Relaxed structures from a DFT study of these cases:
- tricarbonyl(trimethylenemethane)ruthenium adsorbed on a full inhibitor layer of butylphosphonic acid (bound by BuPO3H2 + OH* → PC4H10O3* + H2O; 4.5 per nm²) on hydroxylated monoclinic ZrO2(-111), with 4.5 bridging OH per nm²
- the reaction [C4H11O3P]* + Ru(tmm)(CO)3 → [C4H11O3P]Ru(tmm)(CO)2* + CO (Ru(tmm)(CO)3 = tricarbonyl(trimethylenemethane)ruthenium) at a full inhibitor layer of butylphosphonic acid (bound by BuPO3H2 + OH* → PC4H10O3* + H2O; 4.5 per nm²) on hydroxylated monoclinic ZrO2(-111), with 4.5 bridging OH per nm²
- the reaction O-H* + Ru(tmm)(CO)3 → O-Ru(CO)3(tmm·H)* (Ru(tmm)(CO)3 = tricarbonyl(trimethylenemethane)ruthenium) at a full inhibitor layer of butylphosphonic acid (bound by BuPO3H2 + OH* → PC4H10O3* + H2O; 4.5 per nm²) on hydroxylated monoclinic ZrO2(-111), with 4.5 bridging OH per nm²
- the reaction Ru(tmm)(CO)3 → Ru(tmm)(CO)2* + CO (Ru(tmm)(CO)3 = tricarbonyl(trimethylenemethane)ruthenium) at a full inhibitor layer of butylphosphonic acid (bound by BuPO3H2 + OH* → PC4H10O3* + H2O; 4.5 per nm²) on hydroxylated monoclinic ZrO2(-111), with 4.5 bridging OH per nm²
- tricarbonyl(trimethylenemethane)ruthenium adsorbed on a full inhibitor layer of butylphosphonic acid (bound by BuPO3H2 + OH* → PC4H10O3* + H2O; 4.5 per nm²), less one molecule per cell, on hydroxylated monoclinic ZrO2(-111), with 4.5 bridging OH per nm²
- the reaction [C4H11O3P]* + Ru(tmm)(CO)3 → [C4H11O3P]Ru(tmm)(CO)2* + CO (Ru(tmm)(CO)3 = tricarbonyl(trimethylenemethane)ruthenium) at a full inhibitor layer of butylphosphonic acid (bound by BuPO3H2 + OH* → PC4H10O3* + H2O; 4.5 per nm²), less one molecule per cell, on hydroxylated monoclinic ZrO2(-111), with 4.5 bridging OH per nm²
- the reaction O-H* + Ru(tmm)(CO)3 → O-Ru(CO)3(tmm·H)* (Ru(tmm)(CO)3 = tricarbonyl(trimethylenemethane)ruthenium) at a full inhibitor layer of butylphosphonic acid (bound by BuPO3H2 + OH* → PC4H10O3* + H2O; 4.5 per nm²), less one molecule per cell, on hydroxylated monoclinic ZrO2(-111), with 4.5 bridging OH per nm²
- the reaction Ru(tmm)(CO)3 → Ru(tmm)(CO)2* + CO (Ru(tmm)(CO)3 = tricarbonyl(trimethylenemethane)ruthenium) at a full inhibitor layer of butylphosphonic acid (bound by BuPO3H2 + OH* → PC4H10O3* + H2O; 4.5 per nm²), less one molecule per cell, on hydroxylated monoclinic ZrO2(-111), with 4.5 bridging OH per nm²

They can include metastable forms and reference structures, such as a clean host or a free molecule. Learned potentials proposed many of the starting structures, and made any amorphous part.

A slab (C20H57O88P5Zr36), relaxed in r2SCAN+rVV10 with the first 45 atoms held:
206
Lattice="11.9703 0 0 -4.9808 11.1149 0 0 0 30" pbc="T T F"
H 0.136 2.003 6.001
H 6.455 5.707 6.001
H 0.808 9.414 6
H 7.439 2.711 6.131
H 1.79 6.416 6.131
H -3.862 10.115 6.135
O -0.314 2.757 6.399
O 6.005 6.461 6.4
O 0.357 10.167 6.4
O 7.946 3.331 6.665
O 2.297 7.037 6.664
O -3.355 10.739 6.665
O 10.665 0.424 7.316
O 5.014 4.129 7.315
O -0.636 7.834 7.316
O 4.149 0.677 7.63
O 8.146 0.699 7.563
Zr 9.684 2.355 7.648
O -1.501 4.382 7.631
O 2.496 4.404 7.561
Zr 4.033 6.059 7.648
O -3.155 8.109 7.562
O 4.819 8.087 7.63
Zr -1.617 9.764 7.648
Zr 3.741 2.632 8.046
Zr -1.91 6.337 8.046
Zr 4.411 10.042 8.046
Zr 6.226 0.108 8.101
Zr 0.575 3.813 8.1
Zr 6.894 7.518 8.101
O 1.751 2.014 8.175
O 8.07 5.719 8.178
O 2.42 9.424 8.178
Zr 0.501 0.4 8.405
Zr 6.821 4.106 8.405
Zr 1.17 7.811 8.405
O 5.89 2.14 8.743
O 0.24 5.845 8.743
O 6.559 9.55 8.743
O -0.659 2.231 9.026
O 5.661 5.936 9.027
O 0.01 9.641 9.027
O 8.57 3.07 9.241
O 2.919 6.775 9.241
O -2.731 10.48 9.241
O 3.801 3.017 9.99
O -1.846 6.716 9.993
O 4.47 10.444 9.974
O 6.673 0.193 10.329
O 1.029 3.911 10.324
O 7.353 7.596 10.314
O 0.234 0.311 10.539
O 6.571 4.028 10.545
O 0.911 7.725 10.538
Zr 5.538 2.058 10.885
Zr -0.105 5.755 10.89
Zr 6.209 9.444 10.864
O 4.912 7.86 11.004
O 4.255 0.462 11.074
O -1.405 4.175 11.055
Zr -0.26 2.345 11.163
Zr 6.064 6.05 11.158
Zr 2.981 7.221 11.228
Zr 0.391 9.749 11.152
Zr -2.695 10.961 11.232
Zr 8.624 3.551 11.255
O 9.754 1.736 11.43
O 4.107 5.432 11.41
O -1.548 9.159 11.407
Zr 8.448 0.171 11.571
Zr 2.8 3.86 11.602
Zr -2.835 7.565 11.599
O 1.811 1.88 11.818
O 2.467 9.256 11.825
O 8.133 5.579 11.867
O 7.305 2.005 12.101
O 1.66 5.702 12.112
O -3.985 9.379 12.066
O 5.112 10.229 12.434
O 4.533 2.913 12.484
O -1.068 6.675 12.495
O -0.172 2.826 13.186
O 6.127 6.543 13.182
O 0.494 10.138 13.259
O 8.948 3.674 13.446
O 3.317 7.345 13.417
O -2.359 11.067 13.384
O 8.058 0.033 13.685
O 2.444 3.762 13.718
O -3.192 7.491 13.699
O 0.146 0.169 13.832
Zr 1.524 1.738 13.945
Zr 2.281 9.124 13.877
Zr 7.868 5.476 13.985
O 6.518 3.92 14.219
Zr -3.655 9.521 14.247
Zr 7.657 2.082 14.305
Zr 2.015 5.76 14.332
O 0.965 7.646 14.403
Zr 5.204 10.757 14.434
Zr 4.541 3.369 14.531
O 0.085 5.119 14.595
Zr -1.118 7.065 14.555
Zr -0.705 11.063 14.646
O 5.786 1.408 14.71
Zr -1.323 3.603 14.716
Zr 5.027 7.349 14.733
O 6.438 8.923 14.703
O 9.686 1.636 14.768
O 4.043 5.402 14.911
O -1.638 9.104 14.937
O 3.302 1.743 15.02
O -2.36 5.463 15.08
O 3.917 9.149 15.107
O 6.952 6.382 15.699
O 0.445 2.03 15.764
O -3.5 10.834 16.077
O 7.911 2.912 16.325
O 10.995 0.021 16.482
O 1.786 5.85 16.526
P 0.404 0.702 16.597
O -0.492 7.062 16.655
O 4.891 3.403 16.75
O -0.358 10.702 16.756
O 10.326 3.411 16.879
O 5.075 7.218 16.939
H -0.895 9.936 17.002
H 2.32 4.302 17.118
P 6.417 6.532 17.139
H 9.896 0.761 17.242
H 5.837 4.424 17.303
H 4.349 0.413 17.372
P 9.009 2.771 17.371
O 2.448 3.36 17.383
P 0.611 6.337 17.401
H 2.92 8.011 17.38
H 1.568 9.142 17.418
H 7.728 8.411 17.596
H -0.595 4.522 17.704
O 9.21 1.275 17.781
P 3.9 2.948 17.839
O 6.362 5.144 17.813
C 2.191 8.486 18.036
O 3.927 1.483 18.161
O 0.018 5.115 18.209
H 8.481 6.933 18.192
C 7.535 7.485 18.15
C 0.68 1.15 18.304
H 1.762 1.225 18.427
H 0.283 2.163 18.414
H 3.712 9.905 18.513
C 1.318 7.392 18.662
H 8.558 4.611 18.766
C 8.592 3.533 18.933
H 4.122 4.953 19.076
C 2.949 9.336 19.054
H 10.971 0.162 19.241
H 7.577 3.228 19.204
H -4.517 10.315 19.188
H 1.545 10.981 19.159
C 0.088 0.213 19.347
C 4.193 3.892 19.339
H 1.924 6.752 19.316
H 0.5 7.796 19.265
H 6.157 8.495 19.464
C 7.01 7.816 19.557
H -1.361 3.37 19.701
H 5.222 3.719 19.667
H 3.491 8.671 19.74
C 2.07 10.302 19.837
C 9.586 3.178 20.04
H 5.715 6.162 20.033
H 2.187 3.773 20.128
H 7.798 8.38 20.068
H 9.523 2.106 20.25
H 7.395 5.863 20.386
C 6.617 6.63 20.431
H 1.318 9.779 20.435
C 3.209 3.551 20.457
H 2.667 10.911 20.521
H 3.244 2.476 20.659
C 0.442 0.673 20.759
H 1.525 0.59 20.903
H 0.206 1.738 20.854
H 9.466 5.04 21.105
C 9.338 3.972 21.318
H 3.521 5.397 21.52
H 8.295 3.842 21.631
C 3.524 4.321 21.734
H 5.615 11.083 21.705
H 6.953 9.942 21.795
C 6.698 11.002 21.836
C 6.379 7.041 21.877
H 5.581 7.785 21.949
H 4.545 4.08 22.051
H -0.654 3.701 22.15
H 7.279 7.48 22.317
C 10.274 3.558 22.443
H 6.092 6.185 22.489
H 1.533 4.318 22.59
H 10.146 2.502 22.692
H -0.047 0.251 22.836
C 2.547 4.017 22.861
H 2.525 2.947 23.081
H 10.098 4.14 23.35
H 2.817 4.543 23.778

A slab (C27H63O91P5RuZr36), relaxed in r2SCAN+rVV10 with the first 45 atoms held:
223
Lattice="11.9703 0 0 -4.9808 11.1149 0 0 0 32.5" pbc="T T F"
H 0.136 2.003 6.001
H 6.455 5.707 6.001
H 0.808 9.414 6
H 7.439 2.711 6.131
H 1.79 6.416 6.131
H -3.862 10.115 6.135
O -0.314 2.757 6.399
O 6.005 6.461 6.4
O 0.357 10.167 6.4
O 7.946 3.331 6.665
O 2.297 7.037 6.664
O -3.355 10.739 6.665
O 10.665 0.424 7.316
O 5.014 4.129 7.315
O -0.636 7.834 7.316
O 4.149 0.677 7.63
O 8.146 0.699 7.563
Zr 9.684 2.355 7.648
O -1.501 4.382 7.631
O 2.496 4.404 7.561
Zr 4.033 6.059 7.648
O -3.155 8.109 7.562
O 4.819 8.087 7.63
Zr -1.617 9.764 7.648
Zr 3.741 2.632 8.046
Zr -1.91 6.337 8.046
Zr 4.411 10.042 8.046
Zr 6.226 0.108 8.101
Zr 0.575 3.813 8.1
Zr 6.894 7.518 8.101
O 1.751 2.014 8.175
O 8.07 5.719 8.178
O 2.42 9.424 8.178
Zr 0.501 0.4 8.405
Zr 6.821 4.106 8.405
Zr 1.17 7.811 8.405
O 5.89 2.14 8.743
O 0.24 5.845 8.743
O 6.559 9.55 8.743
O -0.659 2.231 9.026
O 5.661 5.936 9.027
O 0.01 9.641 9.027
O 8.57 3.07 9.241
O 2.919 6.775 9.241
O -2.731 10.48 9.241
O 3.805 3.017 9.988
O -1.846 6.721 9.996
O 4.471 10.447 9.969
O 6.671 0.199 10.332
O 1.031 3.904 10.318
O 7.353 7.599 10.313
O 0.237 0.307 10.538
O 6.571 4.031 10.543
O 0.908 7.725 10.542
Zr 5.537 2.055 10.881
Zr -0.11 5.757 10.889
Zr 6.214 9.443 10.859
O -1.404 4.177 11.039
O 4.909 7.863 11
O 4.254 0.457 11.07
Zr -0.255 2.335 11.146
Zr 8.626 3.564 11.245
Zr 6.061 6.051 11.155
Zr 2.977 7.228 11.227
Zr 0.385 9.756 11.177
Zr -2.689 10.952 11.247
O 9.754 1.745 11.431
O 4.106 5.432 11.416
O -1.545 9.153 11.42
Zr 8.448 0.174 11.562
Zr 2.8 3.853 11.593
Zr -2.839 7.563 11.606
O 1.824 1.865 11.816
O 2.452 9.267 11.825
O 8.13 5.59 11.864
O 7.305 2.017 12.098
O 1.659 5.69 12.1
O -3.983 9.379 12.074
O 5.113 10.235 12.414
O 4.531 2.901 12.48
O -1.08 6.653 12.514
O -0.141 2.849 13.146
O 6.151 6.568 13.176
O 0.467 10.152 13.311
O 8.945 3.712 13.425
O 3.31 7.347 13.403
O -2.334 11.062 13.43
O 8.047 0.037 13.667
O 2.448 3.747 13.71
O -3.186 7.5 13.705
O 0.145 0.18 13.806
Zr 1.543 1.727 13.946
Zr 2.266 9.137 13.88
Zr 7.88 5.497 13.992
O 6.507 3.944 14.188
Zr 7.637 2.1 14.267
Zr 2.028 5.763 14.286
O 0.944 7.62 14.314
Zr -3.654 9.53 14.265
Zr 5.2 10.772 14.404
Zr 4.539 3.36 14.518
Zr -1.309 3.603 14.633
Zr -1.098 7.082 14.573
O 9.646 1.658 14.708
O 0.109 5.128 14.66
Zr 5.031 7.355 14.703
O 6.455 8.941 14.719
O 5.793 1.425 14.752
Zr -0.707 11.04 14.798
O 4.057 5.394 14.865
O -1.651 9.089 14.987
O 3.981 9.145 15.026
O 3.297 1.737 15.057
O -2.341 5.484 15.096
O 0.389 2.068 15.706
O 6.976 6.412 15.728
O -3.615 10.895 16.111
O 1.777 9.71 16.157
O 7.86 3.035 16.3
O 10.866 0.109 16.479
O 1.891 6.004 16.473
P 0.283 0.773 16.583
O 10.332 3.34 16.729
O 4.804 3.427 16.771
O -0.327 7.203 16.779
H 2.282 4.569 16.903
O 5.018 7.189 16.896
O -0.575 10.919 16.946
P 6.36 6.511 17.134
O 2.324 3.615 17.2
C 1.52 9.981 17.24
H 3.958 0.635 17.289
H 9.726 0.898 17.32
P 8.974 2.931 17.319
H -0.705 4.428 17.284
H 5.748 4.392 17.271
P 0.669 6.242 17.392
P 3.69 3.175 17.808
O -0.05 4.925 17.843
O 6.289 5.115 17.78
O 9.072 1.451 17.854
H -2.299 9.259 17.891
H 7.27 8.488 18.003
O 3.546 1.755 18.246
H 8.397 7.142 18.192
C 0.439 1.32 18.288
H 0.05 2.341 18.269
H 9.111 4.992 18.324
C 7.348 7.438 18.298
H -2.645 10.913 18.374
H 1.5 1.434 18.505
H 3.365 7.27 18.498
C 8.841 4.016 18.744
C -2.457 9.918 18.742
C 6.129 1.331 18.809
Ru 0.607 10.62 18.764
H -0.72 7.996 18.913
H 3.849 5.221 18.998
C 1.432 6.485 19.022
O 6.492 2.361 19.128
H 7.825 4.105 19.105
H 2.263 8.454 19.119
H 6.801 10.53 19.149
H 1.779 5.459 19.159
C 11.683 0.487 19.349
H 10.614 0.694 19.303
C 3.99 4.176 19.276
C 2.596 7.432 19.26
H -3.329 9.584 19.3
H -1.183 3.386 19.464
H 5.044 4.089 19.531
C -0.456 8.774 19.615
C 6.831 7.19 19.722
C -1.308 9.881 19.679
H 0.637 6.596 19.756
H 5.784 7.504 19.775
C 9.809 3.653 19.869
H 6.83 6.111 19.908
C 1.872 10.439 20.115
H 2.487 2.895 20.205
H 3.496 0.808 20.326
H -1.656 5.694 20.265
H 9.438 2.772 20.402
C -0.913 11.011 20.423
C 3.125 3.742 20.475
H 0.153 8.498 20.465
H 3.834 6.394 20.704
C 3.225 7.301 20.658
C 0.208 0.798 20.758
H 2.444 4.544 20.767
C -1.972 4.814 20.838
H -3.295 7.618 20.753
C 7.611 7.863 20.844
H 3.926 8.131 20.786
H 7.534 8.95 20.762
H 1.218 0.392 20.892
H 0.303 1.884 20.871
O 2.686 10.446 20.921
H 9.035 5.074 21.294
H -0.357 10.878 21.346
H 4.674 2.58 21.415
H 0.033 4.304 21.467
C 3.961 3.365 21.694
H 6.102 10.301 21.726
C 11.245 0.261 21.836
H 10.265 0.74 21.769
H 1.553 6.459 21.786
C 2.262 7.289 21.841
C -0.942 4.51 21.917
H 1.686 8.213 21.916
H 4.566 4.23 21.993
C 7.092 7.433 22.211
H 7.186 6.352 22.343
H 6.034 7.686 22.322
H -1.227 3.63 22.499
H 2.517 2.017 22.584
H -0.823 5.346 22.61
H 11.639 0.438 22.839
H 2.814 7.182 22.777
C 3.099 2.901 22.859
H 7.638 7.921 23.02
H 2.39 3.68 23.152
H 3.7 2.648 23.734

A slab (C27H63O91P5RuZr36), relaxed in r2SCAN+rVV10 with the first 45 atoms held:
223
Lattice="11.9703 0 0 -4.9808 11.1149 0 0 0 32.5" pbc="T T F"
H 0.136 2.003 6.001
H 6.455 5.707 6.001
H 0.808 9.414 6
H 7.439 2.711 6.131
H 1.79 6.416 6.131
H -3.862 10.115 6.135
O -0.314 2.757 6.399
O 6.005 6.461 6.4
O 0.357 10.167 6.4
O 7.946 3.331 6.665
O 2.297 7.037 6.664
O -3.355 10.739 6.665
O 10.665 0.424 7.316
O 5.014 4.129 7.315
O -0.636 7.834 7.316
O 4.149 0.677 7.63
O 8.146 0.699 7.563
Zr 9.684 2.355 7.648
O -1.501 4.382 7.631
O 2.496 4.404 7.561
Zr 4.033 6.059 7.648
O -3.155 8.109 7.562
O 4.819 8.087 7.63
Zr -1.617 9.764 7.648
Zr 3.741 2.632 8.046
Zr -1.91 6.337 8.046
Zr 4.411 10.042 8.046
Zr 6.226 0.108 8.101
Zr 0.575 3.813 8.1
Zr 6.894 7.518 8.101
O 1.751 2.014 8.175
O 8.07 5.719 8.178
O 2.42 9.424 8.178
Zr 0.501 0.4 8.405
Zr 6.821 4.106 8.405
Zr 1.17 7.811 8.405
O 5.89 2.14 8.743
O 0.24 5.845 8.743
O 6.559 9.55 8.743
O -0.659 2.231 9.026
O 5.661 5.936 9.027
O 0.01 9.641 9.027
O 8.57 3.07 9.241
O 2.919 6.775 9.241
O -2.731 10.48 9.241
O 3.805 3.017 9.988
O -1.846 6.722 9.996
O 4.471 10.447 9.969
O 6.671 0.199 10.332
O 1.031 3.904 10.318
O 7.353 7.599 10.313
O 0.237 0.307 10.538
O 6.571 4.031 10.543
O 0.908 7.726 10.542
Zr 5.537 2.055 10.881
Zr -0.11 5.757 10.89
Zr 6.213 9.443 10.859
O -1.404 4.177 11.039
O 4.909 7.863 10.999
O 4.254 0.457 11.07
Zr -0.255 2.335 11.145
Zr 8.626 3.564 11.245
Zr 6.061 6.051 11.155
Zr 2.977 7.228 11.227
Zr 0.385 9.757 11.177
Zr -2.689 10.953 11.246
O 9.753 1.745 11.431
O 4.106 5.432 11.416
O -1.545 9.153 11.42
Zr 8.447 0.174 11.563
Zr 2.8 3.853 11.593
Zr -2.839 7.563 11.606
O 1.824 1.865 11.816
O 2.451 9.267 11.826
O 8.13 5.59 11.863
O 7.305 2.017 12.098
O 1.659 5.69 12.1
O -3.983 9.379 12.074
O 5.113 10.234 12.414
O 4.531 2.902 12.48
O -1.08 6.654 12.514
O -0.142 2.85 13.146
O 6.151 6.569 13.175
O 0.466 10.151 13.312
O 8.944 3.712 13.424
O 3.31 7.347 13.403
O -2.334 11.061 13.43
O 8.046 0.037 13.667
O 2.448 3.748 13.71
O -3.186 7.501 13.705
O 0.145 0.181 13.805
Zr 1.543 1.727 13.946
Zr 2.266 9.138 13.881
Zr 7.88 5.498 13.992
O 6.507 3.945 14.188
Zr 7.636 2.1 14.268
Zr 2.028 5.763 14.287
O 0.945 7.62 14.317
Zr -3.655 9.53 14.264
Zr 5.2 10.772 14.403
Zr 4.539 3.36 14.518
Zr -1.309 3.603 14.633
Zr -1.098 7.082 14.574
O 9.646 1.659 14.708
O 0.108 5.128 14.66
Zr 5.031 7.356 14.702
O 6.455 8.943 14.719
O 5.793 1.425 14.75
Zr -0.707 11.04 14.798
O 4.057 5.395 14.865
O -1.652 9.089 14.989
O 3.981 9.145 15.027
O 3.297 1.738 15.056
O -2.341 5.484 15.096
O 0.387 2.071 15.705
O 6.977 6.415 15.725
O -3.615 10.899 16.108
O 1.777 9.709 16.162
O 7.858 3.033 16.301
O 10.866 0.11 16.479
O 1.891 6 16.476
P 0.283 0.776 16.582
O 10.329 3.339 16.729
O 4.804 3.427 16.769
O -0.327 7.2 16.781
H 2.28 4.565 16.905
O 5.017 7.186 16.895
O -0.575 10.922 16.946
P 6.36 6.511 17.132
O 2.325 3.611 17.204
C 1.518 9.98 17.246
H 3.959 0.638 17.29
H 9.726 0.897 17.318
P 8.972 2.929 17.319
H -0.708 4.425 17.283
H 5.754 4.391 17.268
P 0.668 6.238 17.394
P 3.694 3.177 17.81
O -0.052 4.921 17.843
O 6.295 5.114 17.776
O 9.07 1.449 17.852
H -2.293 9.262 17.874
H 7.272 8.489 17.994
H 8.395 7.141 18.194
C 0.44 1.321 18.287
O 3.553 1.759 18.255
H 0.049 2.341 18.27
H 9.109 4.99 18.327
C 7.346 7.44 18.295
H -2.653 10.909 18.373
H 1.501 1.436 18.506
H 3.358 7.271 18.499
C 8.84 4.013 18.745
C -2.459 9.912 18.731
C 6.125 1.33 18.811
Ru 0.601 10.619 18.768
H -0.721 7.992 18.906
H 3.834 5.23 18.982
C 1.428 6.48 19.027
O 6.49 2.362 19.124
H 7.826 4.1 19.109
H 2.252 8.451 19.121
H 6.805 10.528 19.146
H 1.774 5.453 19.167
C 11.683 0.485 19.346
H 10.613 0.689 19.296
C 3.993 4.191 19.27
C 2.59 7.43 19.262
H -3.331 9.565 19.281
H -1.177 3.399 19.461
H 5.05 4.124 19.52
C -0.461 8.768 19.611
C 6.822 7.2 19.719
C -1.316 9.874 19.673
H 0.632 6.593 19.759
H 5.779 7.527 19.767
C 9.811 3.65 19.868
H 6.81 6.122 19.906
C 1.86 10.437 20.124
H 2.455 2.947 20.196
H 3.479 0.797 20.323
H -1.682 5.694 20.286
H 9.45 2.758 20.392
C -0.929 11.003 20.423
C 3.141 3.752 20.478
H 0.144 8.492 20.464
H 3.84 6.402 20.704
C 3.223 7.304 20.659
C 0.202 0.798 20.756
H 2.509 4.575 20.82
C -1.986 4.803 20.849
H -3.301 7.608 20.755
C 7.607 7.866 20.842
H 3.917 8.14 20.786
H 7.544 8.954 20.759
H 1.212 0.393 20.895
H 0.295 1.884 20.869
O 2.667 10.44 20.937
H 4.677 2.505 21.325
H 9.019 5.043 21.309
H -0.378 10.871 21.349
H 0.029 4.32 21.471
C 3.994 3.294 21.657
H 6.098 10.299 21.725
C 11.236 0.261 21.832
H 10.254 0.736 21.759
H 1.563 6.446 21.792
C 2.262 7.284 21.843
C -0.95 4.501 21.924
H 1.675 8.202 21.917
H 4.63 4.127 21.98
C 7.078 7.445 22.207
H 7.155 6.362 22.34
H 6.024 7.713 22.316
H 2.541 1.939 22.522
H -1.219 3.606 22.492
H -0.847 5.327 22.63
H 11.624 0.443 22.836
C 3.147 2.799 22.82
H 2.817 7.186 22.779
H 7.63 7.923 23.018
H 2.46 3.579 23.16
H 3.761 2.5 23.671

A slab (C20H57O88P5Zr36), relaxed in r2SCAN+rVV10 with the first 45 atoms held:
206
Lattice="11.9703 0 0 -4.9808 11.1149 0 0 0 30" pbc="T T F"
H 0.136 2.003 6.001
H 6.455 5.707 6.001
H 0.808 9.414 6
H 7.439 2.711 6.131
H 1.79 6.416 6.131
H -3.862 10.115 6.135
O -0.314 2.757 6.399
O 6.005 6.461 6.4
O 0.357 10.167 6.4
O 7.946 3.331 6.665
O 2.297 7.037 6.664
O -3.355 10.739 6.665
O 10.665 0.424 7.316
O 5.014 4.129 7.315
O -0.636 7.834 7.316
O 4.149 0.677 7.63
O 8.146 0.699 7.563
Zr 9.684 2.355 7.648
O -1.501 4.382 7.631
O 2.496 4.404 7.561
Zr 4.033 6.059 7.648
O -3.155 8.109 7.562
O 4.819 8.087 7.63
Zr -1.617 9.764 7.648
Zr 3.741 2.632 8.046
Zr -1.91 6.337 8.046
Zr 4.411 10.042 8.046
Zr 6.226 0.108 8.101
Zr 0.575 3.813 8.1
Zr 6.894 7.518 8.101
O 1.751 2.014 8.175
O 8.07 5.719 8.178
O 2.42 9.424 8.178
Zr 0.501 0.4 8.405
Zr 6.821 4.106 8.405
Zr 1.17 7.811 8.405
O 5.89 2.14 8.743
O 0.24 5.845 8.743
O 6.559 9.55 8.743
O -0.659 2.231 9.026
O 5.661 5.936 9.027
O 0.01 9.641 9.027
O 8.57 3.07 9.241
O 2.919 6.775 9.241
O -2.731 10.48 9.241
O 3.812 3.044 9.993
O -1.84 6.732 9.984
O 4.47 10.442 9.976
O 6.686 0.2 10.316
O 1.029 3.905 10.32
O 7.351 7.605 10.314
O 0.238 0.315 10.536
O 6.567 4.024 10.548
O 0.914 7.721 10.54
Zr 5.536 2.053 10.886
Zr -0.102 5.748 10.883
Zr 6.213 9.451 10.865
O 4.245 0.472 10.987
O -1.407 4.166 11.034
O 4.904 7.871 11.008
Zr -0.269 2.34 11.149
Zr 0.409 9.745 11.122
Zr 8.623 3.549 11.247
Zr 6.057 6.056 11.155
Zr -2.673 10.969 11.234
Zr 2.971 7.25 11.265
O 9.749 1.735 11.439
O 4.109 5.443 11.45
O -1.531 9.157 11.435
Zr 8.438 0.148 11.58
Zr 2.804 3.864 11.601
Zr -2.835 7.569 11.585
O 1.806 1.886 11.811
O 8.129 5.584 11.852
O 2.447 9.274 11.87
O 7.304 2.002 12.11
O 1.663 5.683 12.101
O -3.969 9.397 12.063
O 5.132 10.251 12.434
O 4.525 2.879 12.515
O -1.12 6.604 12.476
O 0.488 10.31 13.137
O -0.156 2.841 13.189
O 6.147 6.575 13.167
O 2.688 0.01 13.403
O 8.954 3.69 13.438
O 3.295 7.37 13.468
O 8.071 0.064 13.699
O 2.472 3.752 13.741
O -3.181 7.51 13.701
O 0.168 0.197 13.83
Zr 1.509 1.741 13.92
Zr 7.872 5.502 13.967
Zr 2.195 9.181 14.013
O 0.883 7.599 14.145
O 6.544 3.922 14.192
Zr -3.618 9.548 14.233
Zr 7.69 2.085 14.277
Zr 2.038 5.771 14.318
Zr 5.205 10.763 14.434
Zr 4.595 3.42 14.543
Zr -1.114 7.071 14.52
Zr -1.316 3.637 14.699
O 0.116 5.118 14.679
Zr 5.034 7.384 14.718
O 6.476 8.933 14.672
Zr -0.554 10.97 14.674
O 5.794 1.488 14.786
O 9.713 1.665 14.777
O 4.108 5.404 14.904
O -1.603 9.122 14.92
O -2.37 5.479 15.077
O 3.954 9.184 15.083
O 3.271 1.739 15.152
O 6.839 6.233 15.691
O 0.986 9.89 15.714
O 0.541 2.005 15.823
O -3.499 10.767 16.082
H 3.3 1.573 16.169
H 0.574 9.129 16.154
O 7.987 2.874 16.399
O 1.944 6.257 16.396
O 10.999 0.027 16.471
P 0.431 0.652 16.604
O -0.434 7.19 16.598
O 4.844 3.356 16.805
O -1.561 3.509 16.852
O 5.18 7.446 16.927
P 6.412 6.588 17.132
H 9.981 0.819 17.304
H 6.876 1.939 17.25
P 0.749 6.543 17.308
O 3.83 1.11 17.448
P 9.143 2.854 17.419
H 7.898 8.367 17.434
H 5.582 4.601 17.465
H 8.681 6.8 17.493
H -0.34 4.646 17.563
P 4.829 2.182 17.817
O 9.408 1.397 17.906
O 6.27 1.564 17.935
C 7.827 7.37 17.886
O 6.129 5.299 17.959
O 0.289 5.224 18.052
H 1.303 8.634 18.14
C 0.718 1.04 18.322
H 1.8 1.156 18.41
H 3.381 7.181 18.355
H 4.128 9.588 18.449
H 0.262 2.023 18.488
C 1.299 7.643 18.606
H 8.463 4.728 18.672
C 8.665 3.686 18.922
H 2.966 4.23 18.939
H 2.538 10.2 18.893
H 7.712 3.243 19.226
C 2.683 7.34 19.179
H -2.28 8.676 19.237
H -4.299 10.176 19.173
H 6.107 10.969 19.155
C 0.184 0.023 19.326
C 3.456 9.765 19.293
C 7.923 7.455 19.407
H 0.525 7.668 19.381
C 4.534 2.834 19.463
H -1.963 6.976 19.487
H 2.389 2.708 19.578
C 3.166 3.465 19.697
H 5.33 3.56 19.66
H -1.385 4.153 19.806
H 2.645 6.412 19.752
C -2.612 7.8 19.809
H 7.221 8.202 19.788
H 7.63 6.502 19.859
H 3.904 10.527 19.931
H 4.698 1.996 20.149
C 9.686 3.58 20.056
C 3.211 8.471 20.061
H 9.994 2.537 20.178
H 4.153 8.137 20.513
H 1.207 5.155 20.7
C 0.392 0.492 20.765
H 0.046 1.529 20.844
H 2.519 8.649 20.894
H 1.464 0.512 20.997
C 3.052 4.07 21.093
H 3.722 4.933 21.172
H 8.672 5.084 21.211
C -2.43 8.055 21.298
C 9.097 4.087 21.37
C 1.624 4.466 21.438
H 0.977 3.586 21.451
H -1.378 8.206 21.546
H -2.973 8.948 21.615
H 5.555 10.79 21.593
H 8.259 3.441 21.654
H 6.934 9.706 21.727
H 3.409 3.34 21.829
C 6.632 10.755 21.781
H -2.794 7.216 21.896
H -1.059 4.856 22.268
H 1.562 4.94 22.42
C -1.854 4.143 22.497
H -1.386 3.168 22.655
H 6.808 11.099 22.801
H 9.653 4.446 23.439
